Relaxed structures from a DFT study of the reaction Si (adatom) + Ga (top layer) → Si (top layer) + Ga (adatom) (incorporation of an adatom) on clean GaN(11-20)

They can include metastable forms and reference structures, such as a clean host or a free molecule. Learned potentials proposed many of the starting structures, and made any amorphous part.

A slab (Ga40H16N40Si), relaxed in r2SCAN+rVV10 with the first 32 atoms held:
97
Lattice="11.0051 0 0 0 10.3482 0 0 0 22.5" pbc="T T F"
H 3.844 2.071 6
H 9.347 2.071 6
H 1.658 4.658 6
H 7.161 4.658 6
H 3.844 7.245 6
H 9.347 7.245 6
H 1.658 9.832 6
H 7.161 9.832 6
H 1.394 2.281 6.458
H 6.897 2.281 6.458
H 4.109 4.868 6.458
H 9.611 4.868 6.458
H 1.394 7.455 6.458
H 6.897 7.455 6.458
H 4.109 10.042 6.458
H 9.611 10.042 6.458
Ga 0.917 0 7.284
Ga 6.42 0 7.284
N 0.917 1.949 7.284
N 6.42 1.949 7.284
Ga 4.585 2.587 7.284
Ga 10.088 2.587 7.284
N 4.585 4.536 7.284
N 10.088 4.536 7.284
Ga 0.917 5.174 7.284
Ga 6.42 5.174 7.284
N 0.917 7.123 7.284
N 6.42 7.123 7.284
Ga 4.585 7.761 7.284
Ga 10.088 7.761 7.284
N 4.585 9.71 7.284
N 10.088 9.71 7.284
Ga 3.643 0.025 8.871
Ga 9.155 0.031 8.87
N 3.683 1.971 8.889
N 9.19 1.976 8.892
Ga 1.854 2.617 8.873
Ga 7.362 2.621 8.851
N 1.822 4.561 8.887
N 7.31 4.563 8.898
Ga 3.649 5.203 8.872
Ga 9.149 5.198 8.867
N 3.69 7.149 8.893
N 9.191 7.144 8.887
Ga 1.857 7.787 8.874
Ga 7.361 7.782 8.873
N 1.816 9.734 8.893
N 7.321 9.731 8.889
N 6.391 1.954 10.434
N 10.095 4.565 10.431
N 10.086 9.736 10.444
Ga 6.394 10.345 10.45
Ga 0.918 0.029 10.472
N 0.957 1.978 10.468
Ga 4.559 2.628 10.462
Ga 10.132 2.617 10.468
N 4.561 4.571 10.464
Ga 0.924 5.204 10.466
Ga 6.395 5.217 10.486
N 0.949 7.158 10.467
N 6.434 7.163 10.463
Ga 4.593 7.787 10.469
Ga 10.111 7.787 10.452
N 4.555 9.74 10.465
Ga 7.41 2.638 11.893
N 9.173 1.95 12.017
N 7.349 4.549 12.037
N 9.177 7.142 12.046
Ga 3.655 0.009 12.123
Ga 9.17 0.014 12.075
N 3.661 1.958 12.1
N 1.854 4.559 12.077
Ga 3.683 5.215 12.131
Ga 9.169 5.194 12.058
N 3.681 7.162 12.093
Ga 7.352 7.737 12.127
Ga 1.855 7.788 12.126
N 1.831 9.741 12.103
N 7.344 9.723 12.062
Ga 1.789 2.618 12.157
Ga 6.305 0.119 13.448
Ga 4.714 2.787 13.43
Ga 0.727 5.309 13.434
Ga 10.263 7.888 13.441
Ga 0.7 0.168 13.467
Ga 4.83 7.871 13.458
N 4.616 4.573 13.649
N 10.063 4.563 13.599
N 10.05 9.699 13.639
N 0.809 1.98 13.664
N 6.495 2.015 13.715
Ga 10.043 2.683 13.675
N 0.93 7.123 13.66
N 6.473 7.071 13.681
N 4.639 9.718 13.65
Ga 6.434 5.181 13.765
Si 7.634 3.086 14.628

A slab (Ga40H16N40Si), relaxed in r2SCAN+rVV10 with the first 32 atoms held:
97
Lattice="11.0051 0 0 0 10.3482 0 0 0 22.5" pbc="T T F"
H 3.844 2.071 6
H 9.347 2.071 6
H 1.658 4.658 6
H 7.161 4.658 6
H 3.844 7.245 6
H 9.347 7.245 6
H 1.658 9.832 6
H 7.161 9.832 6
H 1.394 2.281 6.458
H 6.897 2.281 6.458
H 4.109 4.868 6.458
H 9.611 4.868 6.458
H 1.394 7.455 6.458
H 6.897 7.455 6.458
H 4.109 10.042 6.458
H 9.611 10.042 6.458
Ga 0.917 0 7.284
Ga 6.42 0 7.284
N 0.917 1.949 7.284
N 6.42 1.949 7.284
Ga 4.585 2.587 7.284
Ga 10.088 2.587 7.284
N 4.585 4.536 7.284
N 10.088 4.536 7.284
Ga 0.917 5.174 7.284
Ga 6.42 5.174 7.284
N 0.917 7.123 7.284
N 6.42 7.123 7.284
Ga 4.585 7.761 7.284
Ga 10.088 7.761 7.284
N 4.585 9.71 7.284
N 10.088 9.71 7.284
Ga 3.642 0.028 8.87
Ga 9.154 0.025 8.872
N 3.686 1.972 8.892
N 9.187 1.971 8.888
Ga 1.855 2.614 8.872
Ga 7.359 2.625 8.864
N 1.818 4.559 8.892
N 7.314 4.57 8.899
Ga 3.646 5.198 8.874
Ga 9.151 5.205 8.867
N 3.683 7.144 8.889
N 9.198 7.151 8.895
Ga 1.853 7.786 8.875
Ga 7.364 7.784 8.857
N 1.816 9.733 8.892
N 7.319 9.729 8.886
Ga 6.396 0.045 10.435
N 6.425 1.985 10.44
N 10.091 4.558 10.436
N 6.405 7.15 10.44
N 10.086 9.74 10.45
Ga 0.917 0.026 10.47
N 0.945 1.979 10.463
Ga 4.587 2.616 10.464
Ga 10.111 2.609 10.452
N 4.555 4.565 10.468
Ga 0.925 5.201 10.473
Ga 6.392 5.191 10.489
N 0.96 7.151 10.474
Ga 4.572 7.795 10.457
Ga 10.131 7.79 10.476
N 4.56 9.743 10.465
Ga 9.147 5.184 12.04
N 9.162 7.134 12.022
Ga 7.391 7.834 11.95
N 7.347 9.757 12.027
Ga 3.649 0.012 12.121
Ga 9.18 0.015 12.097
N 3.665 1.96 12.085
N 9.175 1.964 12.053
Ga 1.841 2.608 12.121
Ga 7.362 2.605 12.067
N 7.326 4.543 12.057
N 1.845 4.56 12.1
Ga 3.686 5.188 12.136
N 3.681 7.136 12.103
N 1.836 9.725 12.091
Ga 1.807 7.781 12.162
Ga 6.272 0.157 13.422
Ga 10.249 2.731 13.444
Ga 4.806 7.891 13.416
Ga 0.694 0.117 13.452
Ga 4.755 2.73 13.452
Ga 0.714 5.343 13.452
N 0.905 1.938 13.649
N 6.44 1.967 13.631
N 10.044 4.55 13.62
N 6.559 7.199 13.617
N 4.628 4.55 13.667
Ga 6.431 5.045 13.74
N 0.835 7.148 13.667
Ga 10.055 7.826 13.694
N 4.622 9.693 13.655
N 10.039 9.703 13.654
Si 7.875 6.662 14.667

A slab (Ga40H16N40Si), relaxed in r2SCAN+rVV10 with the first 32 atoms held:
97
Lattice="11.0051 0 0 0 10.3482 0 0 0 22.5" pbc="T T F"
H 3.844 2.071 6
H 9.347 2.071 6
H 1.658 4.658 6
H 7.161 4.658 6
H 3.844 7.245 6
H 9.347 7.245 6
H 1.658 9.832 6
H 7.161 9.832 6
H 1.394 2.281 6.458
H 6.897 2.281 6.458
H 4.109 4.868 6.458
H 9.611 4.868 6.458
H 1.394 7.455 6.458
H 6.897 7.455 6.458
H 4.109 10.042 6.458
H 9.611 10.042 6.458
Ga 0.917 0 7.284
Ga 6.42 0 7.284
N 0.917 1.949 7.284
N 6.42 1.949 7.284
Ga 4.585 2.587 7.284
Ga 10.088 2.587 7.284
N 4.585 4.536 7.284
N 10.088 4.536 7.284
Ga 0.917 5.174 7.284
Ga 6.42 5.174 7.284
N 0.917 7.123 7.284
N 6.42 7.123 7.284
Ga 4.585 7.761 7.284
Ga 10.088 7.761 7.284
N 4.585 9.71 7.284
N 10.088 9.71 7.284
Ga 3.646 0.038 8.864
Ga 9.15 0.027 8.872
N 3.691 1.983 8.898
N 9.187 1.972 8.892
Ga 1.854 2.618 8.867
Ga 7.359 2.611 8.874
N 1.808 4.564 8.895
N 7.322 4.557 8.889
Ga 3.641 5.197 8.857
Ga 9.152 5.199 8.875
N 3.686 7.142 8.886
N 9.189 7.145 8.892
Ga 1.851 7.786 8.872
Ga 7.363 7.789 8.87
N 1.818 9.732 8.888
N 7.319 9.733 8.892
N 0.914 1.971 10.436
N 4.6 4.563 10.44
N 0.92 7.153 10.45
Ga 4.609 7.806 10.435
N 4.58 9.745 10.44
Ga 0.894 0.021 10.452
Ga 6.417 0.029 10.464
N 6.45 1.978 10.468
Ga 4.613 2.603 10.489
Ga 10.08 2.613 10.473
N 10.045 4.563 10.474
Ga 0.874 5.203 10.476
Ga 6.433 5.207 10.457
N 6.445 7.156 10.465
Ga 10.088 7.787 10.47
N 10.06 9.739 10.463
Ga 3.614 5.247 11.95
Ga 1.858 2.596 12.04
N 1.844 4.547 12.021
N 3.658 7.169 12.027
Ga 3.644 0.017 12.067
Ga 9.164 0.02 12.121
N 3.679 1.955 12.057
N 9.16 1.973 12.099
Ga 7.319 2.601 12.136
N 7.324 4.549 12.103
N 9.169 7.137 12.091
Ga 1.825 7.776 12.097
Ga 7.355 7.773 12.121
N 1.83 9.724 12.053
N 7.34 9.721 12.085
Ga 9.198 5.194 12.162
Ga 0.756 0.143 13.444
Ga 6.199 5.303 13.416
Ga 4.733 7.917 13.423
Ga 6.249 0.142 13.452
Ga 10.291 2.755 13.452
Ga 10.31 7.878 13.452
N 0.961 1.962 13.62
N 4.447 4.61 13.617
N 4.565 9.727 13.63
N 10.1 9.699 13.649
N 6.377 1.963 13.667
Ga 4.574 2.459 13.739
N 10.17 4.561 13.667
Ga 0.95 5.238 13.695
N 0.966 7.116 13.654
N 6.383 7.105 13.655
Si 3.13 4.074 14.668

A slab (Ga40H16N40Si), relaxed in r2SCAN+rVV10 with the first 32 atoms held:
97
Lattice="11.0051 0 0 0 10.3482 0 0 0 22.5" pbc="T T F"
H 3.844 2.071 6
H 9.347 2.071 6
H 1.658 4.658 6
H 7.161 4.658 6
H 3.844 7.245 6
H 9.347 7.245 6
H 1.658 9.832 6
H 7.161 9.832 6
H 1.394 2.281 6.458
H 6.897 2.281 6.458
H 4.109 4.868 6.458
H 9.611 4.868 6.458
H 1.394 7.455 6.458
H 6.897 7.455 6.458
H 4.109 10.042 6.458
H 9.611 10.042 6.458
Ga 0.917 0 7.284
Ga 6.42 0 7.284
N 0.917 1.949 7.284
N 6.42 1.949 7.284
Ga 4.585 2.587 7.284
Ga 10.088 2.587 7.284
N 4.585 4.536 7.284
N 10.088 4.536 7.284
Ga 0.917 5.174 7.284
Ga 6.42 5.174 7.284
N 0.917 7.123 7.284
N 6.42 7.123 7.284
Ga 4.585 7.761 7.284
Ga 10.088 7.761 7.284
N 4.585 9.71 7.284
N 10.088 9.71 7.284
Ga 3.65 0.027 8.861
Ga 9.139 0.025 8.867
N 3.689 1.974 8.89
N 9.185 1.971 8.888
Ga 1.859 2.615 8.866
Ga 7.355 2.61 8.876
N 1.823 4.559 8.886
N 7.316 4.559 8.892
Ga 3.653 5.211 8.872
Ga 9.147 5.199 8.868
N 9.178 7.144 8.882
N 3.71 7.155 8.918
Ga 1.877 7.79 8.854
Ga 7.347 7.789 8.88
N 1.818 9.734 8.885
N 7.309 9.733 8.899
Ga 0.891 0.038 10.441
N 0.931 1.985 10.45
Ga 0.903 5.191 10.448
N 0.933 7.142 10.416
Ga 10.113 7.796 10.428
N 4.574 9.739 10.434
Ga 6.408 0.03 10.49
N 6.437 1.981 10.465
Ga 4.602 2.624 10.456
Ga 10.093 2.61 10.459
N 4.569 4.576 10.46
N 10.071 4.559 10.45
Ga 6.411 5.188 10.467
N 6.444 7.143 10.501
Ga 4.607 7.799 10.529
N 10.062 9.744 10.452
Ga 3.656 0.037 12.031
N 9.236 7.134 12.033
Ga 1.815 7.782 12.027
N 1.826 9.73 12.035
Ga 9.141 0.017 12.11
N 3.666 1.981 12.055
N 9.173 1.964 12.076
Ga 1.85 2.61 12.093
Ga 7.342 2.57 12.131
N 7.345 4.537 12.073
N 1.834 4.554 12.064
Ga 3.651 5.195 12.105
Ga 9.164 5.191 12.094
N 3.639 7.141 12.112
Ga 7.426 7.8 12.065
N 7.322 9.724 12.086
Ga 0.746 0.147 13.425
Ga 4.786 2.699 13.439
Ga 10.273 2.735 13.445
Ga 0.752 5.326 13.441
Ga 6.262 5.298 13.445
Ga 10.293 7.907 13.434
Ga 6.266 0.034 13.634
N 0.936 1.955 13.643
N 4.601 4.533 13.632
N 10.088 4.551 13.647
N 0.973 7.144 13.641
N 4.496 9.731 13.569
N 10.087 9.711 13.645
N 6.429 1.899 13.673
N 6.771 7.061 13.72
Ga 4.094 7.906 13.838
Si 6.181 8.141 14.904

A slab (Ga40H16N40Si), relaxed in r2SCAN+rVV10 with the first 32 atoms held:
97
Lattice="11.0051 0 0 0 10.3482 0 0 0 22.5" pbc="T T F"
H 3.844 2.071 6
H 9.347 2.071 6
H 1.658 4.658 6
H 7.161 4.658 6
H 3.844 7.245 6
H 9.347 7.245 6
H 1.658 9.832 6
H 7.161 9.832 6
H 1.394 2.281 6.458
H 6.897 2.281 6.458
H 4.109 4.868 6.458
H 9.611 4.868 6.458
H 1.394 7.455 6.458
H 6.897 7.455 6.458
H 4.109 10.042 6.458
H 9.611 10.042 6.458
Ga 0.917 0 7.284
Ga 6.42 0 7.284
N 0.917 1.949 7.284
N 6.42 1.949 7.284
Ga 4.585 2.587 7.284
Ga 10.088 2.587 7.284
N 4.585 4.536 7.284
N 10.088 4.536 7.284
Ga 0.917 5.174 7.284
Ga 6.42 5.174 7.284
N 0.917 7.123 7.284
N 6.42 7.123 7.284
Ga 4.585 7.761 7.284
Ga 10.088 7.761 7.284
N 4.585 9.71 7.284
N 10.088 9.71 7.284
Ga 3.65 0.023 8.876
Ga 9.146 0.028 8.866
N 3.689 1.972 8.892
N 9.182 1.972 8.885
Ga 1.858 2.611 8.868
Ga 7.352 2.624 8.872
N 1.827 4.557 8.882
N 7.295 4.568 8.918
Ga 3.658 5.202 8.88
Ga 9.128 5.203 8.854
N 3.697 7.146 8.899
N 9.187 7.147 8.885
Ga 1.866 7.786 8.868
Ga 7.355 7.788 8.861
N 1.82 9.732 8.888
N 7.316 9.735 8.89
Ga 10.102 2.604 10.449
N 10.072 4.555 10.416
Ga 0.892 5.208 10.428
N 6.431 7.152 10.434
Ga 10.114 7.799 10.441
N 10.074 9.746 10.45
Ga 0.912 0.023 10.459
Ga 6.403 0.037 10.456
N 0.934 1.972 10.451
N 6.436 1.989 10.461
Ga 4.594 2.6 10.467
N 4.561 4.555 10.501
Ga 6.398 5.212 10.529
N 0.943 7.157 10.452
Ga 4.598 7.791 10.49
N 4.568 9.741 10.465
N 1.769 4.547 12.033
Ga 9.189 5.195 12.028
N 9.179 7.142 12.035
Ga 7.35 7.799 12.031
Ga 9.155 0.023 12.093
N 3.66 1.95 12.073
N 9.171 1.967 12.064
Ga 1.841 2.603 12.094
Ga 7.354 2.608 12.105
N 7.365 4.555 12.112
Ga 3.579 5.213 12.065
N 3.683 7.136 12.086
Ga 1.864 7.778 12.111
N 1.832 9.725 12.076
N 7.339 9.743 12.055
Ga 3.663 10.331 12.131
Ga 0.732 0.148 13.445
Ga 6.219 0.112 13.439
Ga 4.742 2.71 13.446
Ga 10.254 2.739 13.441
Ga 0.713 5.319 13.434
Ga 10.259 7.907 13.425
N 6.403 1.945 13.632
N 0.917 1.963 13.646
N 10.033 4.556 13.641
N 0.918 7.124 13.644
N 6.51 7.144 13.569
Ga 4.74 7.794 13.635
N 10.069 9.716 13.643
N 4.231 4.472 13.721
N 4.576 9.659 13.673
Ga 6.911 5.32 13.84
Si 4.822 5.552 14.904

A slab (Ga40H16N40Si), relaxed in r2SCAN+rVV10 with the first 32 atoms held:
97
Lattice="11.0051 0 0 0 10.3482 0 0 0 22.5" pbc="T T F"
H 3.844 2.071 6
H 9.347 2.071 6
H 1.658 4.658 6
H 7.161 4.658 6
H 3.844 7.245 6
H 9.347 7.245 6
H 1.658 9.832 6
H 7.161 9.832 6
H 1.394 2.281 6.458
H 6.897 2.281 6.458
H 4.109 4.868 6.458
H 9.611 4.868 6.458
H 1.394 7.455 6.458
H 6.897 7.455 6.458
H 4.109 10.042 6.458
H 9.611 10.042 6.458
Ga 0.917 0 7.284
Ga 6.42 0 7.284
N 0.917 1.949 7.284
N 6.42 1.949 7.284
Ga 4.585 2.587 7.284
Ga 10.088 2.587 7.284
N 4.585 4.536 7.284
N 10.088 4.536 7.284
Ga 0.917 5.174 7.284
Ga 6.42 5.174 7.284
N 0.917 7.123 7.284
N 6.42 7.123 7.284
Ga 4.585 7.761 7.284
Ga 10.088 7.761 7.284
N 4.585 9.71 7.284
N 10.088 9.71 7.284
Ga 3.648 0.034 8.872
Ga 9.152 0.029 8.873
N 3.69 1.976 8.894
N 9.187 1.974 8.891
Ga 1.856 2.617 8.866
Ga 7.358 2.607 8.876
N 1.799 4.561 8.902
N 7.334 4.556 8.887
Ga 3.631 5.194 8.856
Ga 9.163 5.204 8.876
N 3.685 7.142 8.882
N 9.192 7.15 8.893
Ga 1.854 7.782 8.874
Ga 7.366 7.798 8.858
N 1.816 9.729 8.892
N 7.319 9.741 8.897
N 0.899 1.961 10.442
N 4.586 4.558 10.413
Ga 6.4 5.212 10.41
N 6.442 7.158 10.442
Ga 4.595 7.798 10.439
Ga 0.9 0.008 10.46
Ga 6.413 0.035 10.475
N 6.457 1.989 10.478
Ga 4.61 2.602 10.491
Ga 10.07 2.62 10.471
N 10.056 4.568 10.475
Ga 0.901 5.199 10.512
N 0.932 7.152 10.46
Ga 10.108 7.792 10.462
N 4.577 9.741 10.453
N 10.061 9.744 10.467
Ga 1.881 2.603 11.986
Ga 3.647 5.18 12.022
N 3.659 7.125 12.027
Ga 3.662 0.024 12.1
Ga 9.154 0.023 12.123
N 3.683 1.958 12.053
N 9.149 1.978 12.101
N 1.85 4.537 12.069
N 7.321 4.599 12.125
Ga 9.217 5.219 12.145
N 9.187 7.156 12.078
Ga 1.834 7.742 12.126
Ga 7.383 7.788 12.06
N 1.841 9.716 12.072
N 7.329 9.724 12.103
Ga 7.288 2.601 12.173
Si 6.21 5.314 13.223
Ga 10.252 2.777 13.446
Ga 4.745 7.848 13.404
Ga 0.771 0.129 13.45
Ga 6.214 0.167 13.475
N 4.763 4.581 13.467
N 6.393 6.947 13.503
Ga 10.326 7.882 13.453
N 4.588 9.645 13.637
N 10.108 9.712 13.649
N 0.965 1.981 13.667
N 6.326 1.971 13.677
N 10.11 4.57 13.661
N 0.958 7.089 13.677
Ga 4.536 2.665 13.788
Ga 0.927 5.198 13.835
Ga 2.268 3.251 14.76

A slab (Ga40H16N40Si), relaxed in r2SCAN+rVV10 with the first 32 atoms held:
97
Lattice="11.0051 0 0 0 10.3482 0 0 0 22.5" pbc="T T F"
H 3.844 2.071 6
H 9.347 2.071 6
H 1.658 4.658 6
H 7.161 4.658 6
H 3.844 7.245 6
H 9.347 7.245 6
H 1.658 9.832 6
H 7.161 9.832 6
H 1.394 2.281 6.458
H 6.897 2.281 6.458
H 4.109 4.868 6.458
H 9.611 4.868 6.458
H 1.394 7.455 6.458
H 6.897 7.455 6.458
H 4.109 10.042 6.458
H 9.611 10.042 6.458
Ga 0.917 0 7.284
Ga 6.42 0 7.284
N 0.917 1.949 7.284
N 6.42 1.949 7.284
Ga 4.585 2.587 7.284
Ga 10.088 2.587 7.284
N 4.585 4.536 7.284
N 10.088 4.536 7.284
Ga 0.917 5.174 7.284
Ga 6.42 5.174 7.284
N 0.917 7.123 7.284
N 6.42 7.123 7.284
Ga 4.585 7.761 7.284
Ga 10.088 7.761 7.284
N 4.585 9.71 7.284
N 10.088 9.71 7.284
Ga 3.642 0.019 8.868
Ga 9.162 0.028 8.876
N 3.687 1.969 8.888
N 9.195 1.975 8.894
Ga 1.854 2.604 8.878
Ga 7.364 2.604 8.873
N 1.808 4.553 8.896
N 7.324 4.553 8.895
Ga 3.635 5.21 8.857
Ga 9.153 5.205 8.872
N 9.184 7.147 8.889
N 3.688 7.15 8.89
Ga 1.855 7.795 8.864
Ga 7.359 7.8 8.863
N 1.808 9.738 8.898
N 7.328 9.742 8.888
N 4.571 4.555 10.431
Ga 6.387 5.221 10.415
N 0.901 7.13 10.437
N 6.444 7.155 10.446
N 4.591 9.746 10.431
Ga 0.913 0.029 10.509
Ga 6.424 0.023 10.467
N 0.936 1.984 10.468
N 6.451 1.99 10.475
Ga 4.599 2.602 10.452
Ga 10.104 2.61 10.469
N 10.044 4.566 10.476
Ga 0.891 5.179 10.465
Ga 4.602 7.8 10.482
Ga 10.079 7.799 10.462
N 10.077 9.743 10.46
Ga 3.634 5.218 12.031
N 3.661 7.129 12.025
Ga 1.866 7.795 11.987
Ga 9.208 0.028 12.129
N 3.679 1.959 12.068
N 9.178 1.985 12.081
Ga 1.842 2.551 12.141
Ga 7.366 2.594 12.124
N 1.844 4.53 12.083
N 7.283 4.6 12.149
Ga 9.165 5.204 12.133
N 9.161 7.14 12.092
Ga 7.316 7.783 12.105
N 1.848 9.724 12.066
N 7.375 9.714 12.067
Ga 3.674 10.331 12.087
Si 6.179 5.328 13.267
Ga 6.261 0.119 13.425
Ga 4.804 2.68 13.41
Ga 0.759 5.305 13.448
Ga 10.255 7.958 13.438
Ga 10.321 2.688 13.46
N 4.731 4.535 13.509
N 6.278 6.955 13.515
N 10.103 4.523 13.647
N 4.639 9.669 13.571
N 0.96 1.91 13.691
N 6.467 1.937 13.673
N 0.955 7.151 13.65
N 10.115 9.749 13.656
Ga 0.939 0.012 13.831
Ga 4.494 7.783 13.772
Ga 2.273 8.405 14.816

A slab (Ga40H16N40Si), relaxed in r2SCAN+rVV10 with the first 32 atoms held:
97
Lattice="11.0051 0 0 0 10.3482 0 0 0 22.5" pbc="T T F"
H 3.844 2.071 6
H 9.347 2.071 6
H 1.658 4.658 6
H 7.161 4.658 6
H 3.844 7.245 6
H 9.347 7.245 6
H 1.658 9.832 6
H 7.161 9.832 6
H 1.394 2.281 6.458
H 6.897 2.281 6.458
H 4.109 4.868 6.458
H 9.611 4.868 6.458
H 1.394 7.455 6.458
H 6.897 7.455 6.458
H 4.109 10.042 6.458
H 9.611 10.042 6.458
Ga 0.917 0 7.284
Ga 6.42 0 7.284
N 0.917 1.949 7.284
N 6.42 1.949 7.284
Ga 4.585 2.587 7.284
Ga 10.088 2.587 7.284
N 4.585 4.536 7.284
N 10.088 4.536 7.284
Ga 0.917 5.174 7.284
Ga 6.42 5.174 7.284
N 0.917 7.123 7.284
N 6.42 7.123 7.284
Ga 4.585 7.761 7.284
Ga 10.088 7.761 7.284
N 4.585 9.71 7.284
N 10.088 9.71 7.284
Ga 3.644 0.026 8.874
Ga 9.153 0.02 8.875
N 3.689 1.972 8.897
N 9.191 1.968 8.89
Ga 1.858 2.612 8.874
Ga 7.359 2.614 8.871
N 1.814 4.557 8.894
N 7.32 4.559 8.898
Ga 3.641 5.203 8.867
Ga 9.151 5.209 8.86
N 3.675 7.148 8.881
N 9.196 7.151 8.895
Ga 1.846 7.789 8.875
Ga 7.364 7.79 8.853
N 1.813 9.735 8.895
N 7.318 9.737 8.89
N 10.096 4.542 10.44
N 6.407 7.154 10.402
Ga 4.572 7.797 10.45
Ga 0.911 0.026 10.473
Ga 6.402 0.027 10.458
N 0.953 1.98 10.472
N 6.434 1.983 10.46
Ga 4.592 2.614 10.471
Ga 10.114 2.588 10.454
N 4.55 4.562 10.455
Ga 0.934 5.206 10.475
Ga 6.376 5.211 10.454
N 0.933 7.15 10.46
Ga 10.106 7.793 10.492
N 10.077 9.745 10.462
N 4.557 9.751 10.471
Ga 9.141 5.203 11.979
N 3.619 7.143 12.049
N 9.164 7.129 12.044
Ga 7.357 7.76 12.009
Ga 3.651 0.022 12.134
N 3.688 1.986 12.122
N 9.166 1.955 12.059
Ga 1.852 2.599 12.134
Ga 7.357 2.605 12.093
N 1.859 4.55 12.117
N 7.292 4.584 12.079
Ga 3.708 5.213 12.121
Ga 1.788 7.793 12.133
N 1.83 9.741 12.092
N 7.334 9.701 12.053
Ga 9.162 10.322 12.125
Ga 6.258 0.114 13.438
Ga 10.233 2.707 13.444
Ga 0.736 5.358 13.444
N 6.356 6.976 13.428
Ga 4.751 7.872 13.385
Ga 0.681 0.103 13.46
Ga 4.842 2.753 13.452
N 6.475 1.92 13.65
N 4.85 4.593 13.564
N 10.021 4.558 13.648
Si 6.46 5.267 13.554
N 0.89 1.938 13.655
N 0.866 7.152 13.655
N 4.598 9.675 13.658
N 10.037 9.672 13.679
Ga 10.054 7.779 13.799
Ga 8.651 5.805 14.745

A slab (Ga40H16N40Si), relaxed in r2SCAN+rVV10 with the first 32 atoms held:
97
Lattice="11.0051 0 0 0 10.3482 0 0 0 22.5" pbc="T T F"
H 3.844 2.071 6
H 9.347 2.071 6
H 1.658 4.658 6
H 7.161 4.658 6
H 3.844 7.245 6
H 9.347 7.245 6
H 1.658 9.832 6
H 7.161 9.832 6
H 1.394 2.281 6.458
H 6.897 2.281 6.458
H 4.109 4.868 6.458
H 9.611 4.868 6.458
H 1.394 7.455 6.458
H 6.897 7.455 6.458
H 4.109 10.042 6.458
H 9.611 10.042 6.458
Ga 0.917 0 7.284
Ga 6.42 0 7.284
N 0.917 1.949 7.284
N 6.42 1.949 7.284
Ga 4.585 2.587 7.284
Ga 10.088 2.587 7.284
N 4.585 4.536 7.284
N 10.088 4.536 7.284
Ga 0.917 5.174 7.284
Ga 6.42 5.174 7.284
N 0.917 7.123 7.284
N 6.42 7.123 7.284
Ga 4.585 7.761 7.284
Ga 10.088 7.761 7.284
N 4.585 9.71 7.284
N 10.088 9.71 7.284
Ga 3.641 0.026 8.871
Ga 9.157 0.035 8.873
N 3.679 1.97 8.889
N 9.195 1.978 8.897
Ga 1.847 2.614 8.878
Ga 7.365 2.614 8.861
N 1.814 4.56 8.891
N 7.317 4.559 8.898
Ga 3.641 5.201 8.861
Ga 9.152 5.198 8.867
N 3.686 7.147 8.888
N 9.192 7.145 8.888
Ga 1.853 7.789 8.873
Ga 7.365 7.788 8.863
N 1.814 9.735 8.896
N 7.322 9.735 8.892
N 6.408 1.965 10.444
N 4.567 4.559 10.436
N 10.079 4.564 10.44
N 6.433 7.158 10.443
Ga 0.914 0.035 10.476
Ga 6.402 0.005 10.46
N 0.947 1.983 10.474
Ga 4.568 2.612 10.459
Ga 10.113 2.611 10.494
Ga 0.917 5.2 10.47
Ga 6.392 5.212 10.463
N 0.944 7.156 10.465
Ga 4.596 7.796 10.451
Ga 10.111 7.794 10.452
N 4.559 9.745 10.467
N 10.081 9.742 10.454
Ga 7.374 2.603 11.993
N 9.183 7.139 12.047
Ga 3.659 0.001 12.134
Ga 9.161 0.026 12.095
N 3.656 1.961 12.108
N 9.166 1.967 12.057
N 1.876 4.556 12.079
N 7.3 4.582 12.09
Ga 3.692 5.213 12.074
Ga 9.175 5.193 12.07
N 3.672 7.149 12.059
Ga 7.365 7.727 12.088
Ga 1.855 7.796 12.114
N 1.833 9.745 12.102
N 7.34 9.693 12.076
Ga 1.789 2.613 12.16
Ga 4.772 2.756 13.409
Ga 0.742 5.324 13.42
Ga 4.822 7.822 13.422
Ga 10.279 7.89 13.437
Ga 6.286 0.127 13.45
Ga 0.704 0.174 13.474
N 4.773 4.583 13.52
N 6.42 6.885 13.545
N 10.089 4.576 13.589
Si 6.416 5.155 13.593
N 4.649 9.648 13.644
N 10.058 9.696 13.642
N 0.831 1.983 13.678
N 6.47 1.977 13.659
Ga 10.06 2.687 13.75
N 0.951 7.135 13.659
Ga 7.796 3.337 14.784
